Relaxed structures from a DFT study of an O vacancy in a stack of monoclinic ZrO2(010) between TiN(001) electrodes

They can include metastable forms and reference structures, such as a clean host or a free molecule. Learned potentials proposed many of the starting structures, and made any amorphous part.

A periodic cell (N60O111Ti60Zr56, net moment 0.6 μB), relaxed in r2SCAN:
287
Lattice="10.6607 0 0 3.6445 10.1684 0 0.1102 0.0105 29.9772" pbc="T T T"
Ti 9.613 1.462 0.021
Ti 5.58 2.361 0.03
N 5.869 4.4 0.048
Ti 3.794 4.831 0.048
N 12.353 5.23 0.044
Ti 10.269 5.698 0.029
N 8.224 6.084 0.001
Ti 4.478 8.951 0.041
Ti 3.171 0.584 0.075
N 7.597 1.88 0.068
Ti 7.905 3.983 0.099
Ti 6.186 6.485 0.054
Ti 12.647 7.253 0.082
N 10.618 7.769 0.065
Ti 8.55 8.133 0.083
N 6.479 8.629 0.062
Ti 10.881 9.934 0.099
Ti 5.221 0.16 2.109
N 3.145 0.588 2.097
Ti 1.071 0.995 2.062
N 9.669 1.427 2.095
N 5.528 2.283 2.111
Ti 3.449 2.721 2.103
N 1.394 3.115 2.079
Ti 9.998 3.529 2.055
N 7.928 3.971 2.111
Ti 5.844 4.39 2.148
N 3.774 4.818 2.112
Ti 12.359 5.23 2.132
N 10.296 5.655 2.117
N 6.164 6.508 2.118
Ti 4.095 6.925 2.133
N 12.686 7.351 2.127
Ti 10.624 7.766 2.143
N 8.55 8.207 2.133
Ti 6.473 8.63 2.135
N 4.406 9.047 2.095
Ti 12.992 9.485 2.061
N 10.931 9.898 2.146
Ti 7.608 1.857 2.154
Ti 8.232 6.096 2.157
N 5.215 0.16 4.215
Ti 3.137 0.587 4.188
N 1.077 1.004 4.191
Ti 9.678 1.424 4.213
N 7.602 1.85 4.239
Ti 5.529 2.279 4.223
N 3.461 2.699 4.199
Ti 1.38 3.122 4.226
N 9.988 3.541 4.227
Ti 7.934 3.959 4.235
N 5.85 4.39 4.236
Ti 3.774 4.812 4.216
N 12.368 5.237 4.241
Ti 10.306 5.648 4.241
N 8.234 6.084 4.234
Ti 6.165 6.505 4.228
N 4.095 6.934 4.214
Ti 12.679 7.365 4.227
Ti 8.555 8.208 4.23
N 6.478 8.632 4.224
Ti 4.393 9.068 4.212
N 13.001 9.478 4.228
Ti 10.951 9.894 4.242
N 10.616 7.779 4.253
Ti 5.208 0.168 6.305
N 3.144 0.58 6.319
Ti 1.078 1.016 6.313
N 9.671 1.425 6.345
Ti 7.594 1.827 6.326
Ti 3.466 2.677 6.289
N 1.396 3.121 6.327
N 7.918 3.956 6.327
Ti 5.851 4.395 6.348
N 3.784 4.817 6.306
N 10.303 5.66 6.344
Ti 8.242 6.079 6.314
N 6.167 6.517 6.316
Ti 4.09 6.951 6.289
N 12.688 7.363 6.337
N 8.543 8.207 6.336
Ti 6.483 8.632 6.317
N 4.412 9.064 6.321
N 10.929 9.897 6.339
N 5.533 2.271 6.351
Ti 9.982 3.542 6.406
Ti 12.379 5.244 6.374
Ti 10.611 7.78 6.383
Ti 13.008 9.479 6.39
N 5.206 0.155 8.403
Ti 3.162 0.605 8.437
N 1.075 1.032 8.418
Ti 9.665 1.425 8.408
Ti 5.486 2.22 8.434
N 3.468 2.691 8.385
Ti 1.471 3.06 8.378
Ti 7.883 3.933 8.376
Ti 3.824 4.821 8.35
Ti 10.234 5.656 8.393
N 8.24 6.069 8.391
Ti 6.169 6.545 8.376
N 4.106 6.952 8.366
Ti 12.777 7.39 8.391
Ti 8.479 8.235 8.386
Ti 4.476 9.055 8.377
Ti 10.866 9.944 8.382
N 7.579 1.815 8.477
N 5.857 4.393 8.474
N 12.395 5.261 8.502
N 10.597 7.776 8.514
N 6.48 8.632 8.512
N 9.974 3.543 8.582
N 13.034 9.487 8.571
O 3.043 0.476 10.413
O 3.872 4.814 10.417
O 6.218 6.539 10.42
O 1.369 3.234 10.475
O 7.826 3.705 10.544
O 4.494 9.094 10.463
O 11.036 9.776 10.469
O 5.586 2.394 10.606
O 12.612 7.453 10.639
O 8.437 8.212 10.572
O 9.484 1.463 10.673
Zr 5.866 4.566 10.69
Zr 2.009 5.334 10.689
O 10.463 5.616 10.673
Zr 10.357 7.769 10.678
Zr 9.826 3.612 10.777
Zr 13.243 9.483 10.832
Zr 6.435 8.499 11.003
Zr 7.211 1.519 11.27
Zr 1.808 1.492 11.539
O 0.539 0.371 12.715
O 10.798 3.075 12.653
O 5.47 4.73 12.738
O 12.303 9.944 12.72
O 6.031 0.517 12.781
O 2.421 5.296 12.78
O 5.358 7.588 12.772
O 10.572 7.642 12.777
O 6.808 9.801 12.757
O 8.291 5.201 12.859
O 2.824 2.381 13.004
O 7.973 2.461 13.011
Zr 9.719 1.434 13.692
Zr 4.159 6.125 13.712
Zr 4.412 1.193 13.772
Zr 9.433 6.355 13.929
Zr 1.476 3.86 14.099
Zr 6.948 4.119 14.053
Zr 10.842 9.319 14.072
Zr 5.487 9.114 14.185
O 4.968 2.884 14.74
O 3.79 7.93 14.751
O 9.059 8.15 14.75
O 10.833 5.353 15.029
O 10.322 2.815 15.104
O 8.65 0.379 15.237
O 5.459 5.385 15.229
O 3.334 0.306 15.287
O 2.834 5.271 15.258
O 0.668 0.258 15.36
O 5.984 0.337 15.387
O 8.114 5.414 15.38
O 2.238 2.851 15.636
O 11.8 8.029 15.557
O 7.501 2.947 15.691
O 6.488 8.014 15.658
Zr 4.021 3.883 16.287
Zr 13.563 9.09 16.262
Zr 9.252 3.889 16.413
Zr 8.251 9.115 16.37
Zr 11.972 6.286 16.697
Zr 1.985 1.152 16.82
Zr 7.333 1.196 16.811
Zr 6.598 6.279 16.779
O 2.97 7.358 17.406
O 3.781 2.223 17.506
O 8.311 7.37 17.458
O 9.053 2.27 17.627
O 10.517 4.932 17.708
O 5.169 4.874 17.795
O 2.513 4.884 17.874
O 4.222 9.937 17.854
O 6.885 9.964 17.939
O 9.557 9.955 17.887
O 12.22 9.956 17.902
O 7.829 4.897 17.953
O 6.403 2.287 18.243
O 10.996 7.33 18.245
O 1.055 2.256 18.265
O 5.635 7.32 18.285
Zr 3.896 6.245 18.897
Zr 9.259 6.262 18.917
Zr 10.044 1.147 18.998
Zr 4.723 1.183 18.993
Zr 11.897 3.979 19.339
Zr 6.538 4.004 19.389
Zr 5.647 9.051 19.397
Zr 10.98 9.067 19.394
O 4.8 2.919 20.099
O 3.899 7.974 20.076
O 9.252 7.968 20.108
O 10.628 5.283 20.423
O 2.635 5.41 20.438
O 0.804 0.278 20.491
O 3.469 0.272 20.504
O 6.136 0.284 20.525
O 8.792 0.259 20.522
O 5.303 5.382 20.494
O 7.989 5.371 20.46
O 2.112 2.903 20.812
O 7.505 2.864 20.794
O 6.607 8.002 20.887
O 11.871 7.981 20.891
Zr 9.238 3.898 21.431
Zr 3.847 4.002 21.524
Zr 13.65 8.998 21.539
Zr 8.334 9.034 21.578
Zr 2.084 1.153 21.989
Zr 11.87 6.218 21.979
Zr 6.583 6.258 22.006
Zr 7.386 1.22 22.075
O 9.156 2.236 22.635
O 3.788 2.305 22.657
O 2.837 7.352 22.733
O 8.266 7.361 22.826
O 10.479 4.78 22.918
O 4.218 9.922 22.985
O 9.519 10.064 23.013
O 2.465 4.822 23.091
O 5.132 4.844 23.058
O 7.755 4.85 23.112
O 1.04 2.26 23.33
O 5.465 7.358 23.313
O 6.874 10.106 23.361
O 6.447 2.349 23.525
O 10.866 7.267 23.454
O 12.128 10.097 23.472
Zr 9.263 5.945 24.11
Zr 10.153 1.177 24.151
Zr 4.73 1.412 24.236
Zr 3.836 6.214 24.154
Zr 10.597 9.008 24.533
Zr 12.052 3.806 24.626
Zr 5.528 8.959 24.582
Zr 6.386 4.212 24.7
O 2.754 2.63 25.491
O 10.216 2.641 25.512
O 10.646 5.004 25.547
O 4.024 7.792 25.498
O 5.638 0.068 25.609
O 0.858 0.296 25.588
O 5.196 2.859 25.634
O 5.183 5.535 25.618
O 2.392 5.658 25.602
O 9.638 7.389 25.643
O 7.955 5.214 25.688
O 6.911 8.268 25.797
O 11.961 8.671 25.962
Zr 11.507 6.642 26.536
Zr 7.842 6.977 26.915
Zr 3.788 2.986 27.308
Zr 4.317 6.751 27.301
Zr 10.158 3.63 27.4
Zr 1.304 0.837 27.594
Zr 5.423 0.174 27.717
O 3.341 0.837 27.719
O 9.901 1.332 27.841
O 1.483 3 27.833
Zr 12.89 9.446 27.771
O 10.36 5.651 27.923
O 12.93 7.292 27.928
O 4.388 9.012 27.92
O 5.55 2.215 28.021
O 3.863 4.863 27.952
O 6.203 6.58 27.982
O 8.71 8.339 28.041
O 11.021 10.062 28.02
N 10.08 3.559 29.821
N 1.207 0.972 29.859
N 3.566 2.74 29.914
N 4.21 6.925 29.926
N 13.081 9.468 29.914
N 5.315 0.177 29.961
Ti 1.492 3.216 29.969

A periodic cell (N60O111Ti60Zr56, net moment 0.5 μB), relaxed in HSE06:
287
Lattice="10.6607 0 0 3.6445 10.1684 0 0.1102 0.0105 29.9772" pbc="T T T"
Ti 5.57 2.362 0.045
Ti 1.372 3.225 0.031
N 8.213 6.064 0.024
Ti 3.169 0.591 0.126
Ti 9.595 1.444 0.061
N 7.585 1.861 0.094
Ti 7.894 3.978 0.138
N 5.859 4.389 0.059
Ti 3.797 4.813 0.075
N 12.342 5.207 0.072
Ti 10.25 5.673 0.051
Ti 6.172 6.451 0.075
Ti 12.613 7.221 0.121
N 10.599 7.751 0.083
Ti 8.552 8.09 0.104
N 6.453 8.615 0.091
Ti 4.483 8.907 0.068
Ti 10.844 9.938 0.119
Ti 9.98 3.493 2.047
Ti 5.219 0.147 2.112
N 3.135 0.571 2.112
Ti 1.054 0.97 2.098
N 9.653 1.411 2.114
N 5.514 2.271 2.115
Ti 3.437 2.706 2.13
N 1.381 3.096 2.095
N 7.915 3.956 2.128
N 3.759 4.805 2.123
N 10.282 5.637 2.127
N 6.152 6.49 2.123
N 12.67 7.341 2.138
N 8.537 8.193 2.136
N 4.389 9.03 2.099
Ti 12.964 9.495 2.051
Ti 7.594 1.84 2.179
Ti 5.836 4.371 2.162
Ti 12.342 5.217 2.154
Ti 8.216 6.087 2.183
Ti 4.088 6.913 2.16
Ti 10.606 7.748 2.16
Ti 6.471 8.611 2.153
N 10.918 9.879 2.159
N 5.2 0.147 4.215
Ti 3.117 0.578 4.172
N 1.066 0.987 4.194
Ti 9.674 1.408 4.204
N 7.589 1.837 4.236
Ti 5.511 2.277 4.231
N 3.446 2.687 4.202
Ti 1.361 3.114 4.235
N 9.975 3.525 4.231
Ti 7.931 3.94 4.231
N 5.836 4.376 4.238
Ti 3.751 4.795 4.219
N 12.356 5.221 4.244
N 8.22 6.067 4.241
Ti 6.148 6.478 4.229
N 4.082 6.915 4.218
Ti 12.659 7.35 4.209
Ti 8.55 8.189 4.222
N 6.465 8.616 4.221
Ti 4.36 9.053 4.222
N 12.987 9.461 4.227
Ti 10.3 5.619 4.254
N 10.602 7.764 4.256
Ti 10.955 9.884 4.253
Ti 5.197 0.149 6.287
N 3.13 0.562 6.312
Ti 1.061 1 6.28
N 9.655 1.408 6.33
Ti 7.576 1.806 6.298
N 5.521 2.255 6.343
Ti 3.46 2.653 6.268
N 1.383 3.106 6.322
N 7.903 3.943 6.312
Ti 5.848 4.396 6.348
N 3.774 4.801 6.298
N 10.29 5.648 6.327
Ti 8.235 6.069 6.292
N 6.154 6.506 6.307
Ti 4.077 6.94 6.261
N 12.67 7.345 6.322
N 8.531 8.193 6.325
Ti 6.48 8.607 6.308
N 4.397 9.049 6.313
N 10.911 9.88 6.329
Ti 9.961 3.544 6.425
Ti 12.368 5.241 6.37
Ti 10.584 7.763 6.373
Ti 12.978 9.445 6.41
Ti 1.476 3.014 8.347
Ti 3.821 4.815 8.326
N 4.087 6.941 8.34
N 5.188 0.141 8.38
Ti 3.156 0.585 8.425
N 1.059 1.019 8.373
Ti 9.643 1.409 8.372
Ti 5.47 2.207 8.403
N 3.455 2.674 8.363
Ti 7.866 3.908 8.355
Ti 10.214 5.632 8.368
N 8.234 6.053 8.366
Ti 6.15 6.531 8.354
Ti 12.78 7.38 8.374
Ti 8.443 8.233 8.364
Ti 4.472 9.044 8.352
Ti 10.847 9.949 8.352
N 7.57 1.802 8.451
N 5.844 4.38 8.462
N 12.386 5.242 8.489
N 10.579 7.767 8.497
N 6.461 8.623 8.5
N 13.018 9.477 8.55
N 9.97 3.518 8.553
O 2.98 0.464 10.389
O 1.377 3.209 10.445
O 3.868 4.809 10.387
O 6.191 6.537 10.393
O 11 9.765 10.448
O 7.835 3.718 10.531
O 8.412 8.198 10.542
O 4.453 9.07 10.457
O 5.609 2.39 10.589
O 10.46 5.598 10.65
O 12.576 7.432 10.606
Zr 10.323 7.743 10.649
O 9.462 1.449 10.651
Zr 9.84 3.581 10.705
Zr 5.864 4.558 10.661
Zr 2.008 5.322 10.661
Zr 13.196 9.464 10.75
Zr 6.405 8.497 10.981
Zr 7.213 1.509 11.271
Zr 1.829 1.506 11.587
O 10.834 3.084 12.628
O 5.495 4.735 12.726
O 6.808 9.831 12.75
O 12.305 9.971 12.688
O 0.577 0.423 12.773
O 6.044 0.543 12.8
O 2.449 5.298 12.763
O 5.374 7.604 12.769
O 10.541 7.666 12.758
O 8.28 5.253 12.905
O 2.869 2.401 13.012
O 7.985 2.484 12.983
Zr 9.709 1.471 13.659
Zr 4.189 6.123 13.706
Zr 4.431 1.207 13.793
Zr 9.459 6.369 13.95
Zr 1.501 3.872 14.096
Zr 6.97 4.149 14.057
Zr 10.874 9.328 14.064
Zr 5.52 9.116 14.191
O 4.987 2.884 14.766
O 3.843 7.923 14.766
O 9.132 8.144 14.801
O 10.876 5.367 15.019
O 10.335 2.83 15.081
O 8.695 0.381 15.221
O 2.874 5.26 15.242
O 5.499 5.39 15.219
O 3.379 0.306 15.299
O 0.737 0.218 15.414
O 6.032 0.328 15.394
O 8.155 5.412 15.406
O 11.858 8.036 15.538
O 2.258 2.854 15.633
O 6.55 8.013 15.642
O 7.545 2.947 15.674
Zr 4.036 3.883 16.288
Zr 13.597 9.089 16.256
Zr 9.275 3.884 16.415
Zr 8.283 9.12 16.379
Zr 11.991 6.308 16.702
Zr 2.014 1.163 16.831
Zr 7.363 1.208 16.806
Zr 6.624 6.292 16.783
O 2.974 7.374 17.418
O 3.79 2.243 17.524
O 8.308 7.387 17.487
O 9.071 2.275 17.629
O 10.527 4.951 17.704
O 5.18 4.892 17.79
O 2.519 4.913 17.872
O 4.241 9.958 17.884
O 6.907 9.984 17.945
O 9.575 9.978 17.893
O 12.237 9.976 17.901
O 7.841 4.912 17.958
O 6.416 2.302 18.228
O 10.992 7.35 18.22
O 1.065 2.272 18.26
O 5.635 7.338 18.263
Zr 3.919 6.254 18.89
Zr 9.278 6.269 18.912
Zr 4.752 1.202 18.996
Zr 10.072 1.161 18.998
Zr 11.916 3.99 19.342
Zr 6.559 4.007 19.391
Zr 5.671 9.062 19.392
Zr 11.002 9.077 19.387
O 4.84 2.922 20.118
O 3.949 7.97 20.086
O 9.298 7.968 20.117
O 10.654 5.29 20.419
O 2.659 5.413 20.432
O 0.842 0.276 20.497
O 3.503 0.278 20.512
O 6.173 0.281 20.522
O 8.832 0.259 20.528
O 5.326 5.379 20.49
O 8.011 5.372 20.457
O 2.145 2.913 20.8
O 7.546 2.865 20.776
O 6.647 8.007 20.864
O 11.922 7.987 20.858
Zr 9.254 3.914 21.426
Zr 3.855 4.012 21.521
Zr 13.69 8.998 21.517
Zr 8.36 9.033 21.56
Zr 2.102 1.182 21.999
Zr 6.588 6.281 22.003
Zr 11.875 6.255 21.98
Zr 7.424 1.237 22.076
O 9.168 2.262 22.637
O 3.781 2.336 22.68
O 2.823 7.391 22.744
O 8.25 7.379 22.819
O 10.466 4.828 22.912
O 4.217 9.952 22.987
O 9.539 10.071 23.008
O 2.462 4.866 23.075
O 5.121 4.874 23.057
O 7.738 4.878 23.108
O 1.05 2.286 23.337
O 5.454 7.375 23.303
O 10.843 7.306 23.437
O 6.876 10.138 23.366
O 6.452 2.366 23.491
O 12.121 10.166 23.538
Zr 9.244 5.978 24.105
Zr 10.171 1.216 24.163
Zr 4.785 1.386 24.195
Zr 3.828 6.241 24.155
Zr 12.023 3.868 24.611
Zr 5.502 8.986 24.567
Zr 10.62 9.025 24.556
Zr 6.346 4.228 24.68
O 10.217 2.653 25.534
O 10.607 5.027 25.549
O 4.057 7.791 25.515
O 5.66 0.078 25.614
O 0.866 0.311 25.598
O 2.676 2.779 25.562
O 5.167 2.838 25.595
O 7.886 5.293 25.646
O 5.125 5.508 25.621
O 2.344 5.727 25.57
O 9.628 7.401 25.649
O 6.899 8.343 25.783
O 11.946 8.66 25.996
Zr 11.48 6.645 26.554
Zr 7.784 7.037 26.874
Zr 3.764 2.986 27.312
Zr 4.288 6.738 27.32
Zr 10.184 3.611 27.441
Zr 1.29 0.813 27.631
Zr 5.404 0.172 27.739
O 3.322 0.848 27.708
Zr 12.864 9.434 27.833
O 9.903 1.301 27.863
O 1.475 2.955 27.913
O 12.915 7.285 27.949
O 5.521 2.204 28.033
O 3.841 4.855 27.973
O 10.405 5.608 27.956
O 6.181 6.596 27.978
O 4.359 9.006 27.954
O 10.991 10.039 28.047
O 8.665 8.335 28.06
N 10.074 3.537 29.842
N 1.201 0.932 29.89
N 4.198 6.913 29.945
N 13.061 9.45 29.942
N 5.286 0.171 29.971
N 3.551 2.725 29.951
